Relaxed surfaces of Nb2MoO8 (P1)

Miller indices refer to the conventional cell with roughly a = 3.9 Å, b = 4.0 Å, c = 10.5 Å, alpha = 89.6°, beta = 79.3°, gamma = 89.8°. A slab's termination, or an adsorbate's site, needn't be the most stable one. Unless it was free, the lattice is the bulk crystal's, which may come from another functional.

A (010) slab (3 Mo, 6 Nb and 24 O atoms), relaxed in r2SCAN with the first 14 atoms held:
33
Lattice="3.8546 0 0 -1.9277 10.0915 0 0 0 26.8396" pbc="T T F"
O 1.931 10.033 11.372
O 0.215 3.673 11.486
O 0.001 7.419 11.468
Nb -1.915 10.035 13.147
O 0.062 1.823 13.409
O 0.061 5.499 13.442
O 1.942 7.878 13.434
O 0.015 9.543 13.389
O 2.089 3.659 13.521
Nb 0.014 7.382 13.674
Mo 0.37 3.656 13.757
O 1.942 10.006 15.354
O 0.226 3.646 15.468
O 0.012 7.392 15.45
O 1.928 10.052 7.385
Nb -1.926 10.083 9.084
O 0.031 1.975 9.259
O 0.031 5.561 9.275
O 1.931 7.823 9.309
O 0.003 9.489 9.336
O 2.04 3.773 9.475
Nb 0 7.428 9.744
Mo 0.317 3.719 9.797
Nb 1.948 9.966 17.114
O 0.027 9.556 17.53
O 0.063 1.655 17.625
O 0.067 5.424 17.592
O 1.955 7.908 17.574
O 2.08 3.531 17.655
Nb 0.026 7.33 17.9
Mo 0.341 3.597 17.986
O 0.268 3.587 19.645
O 0.024 7.375 19.589
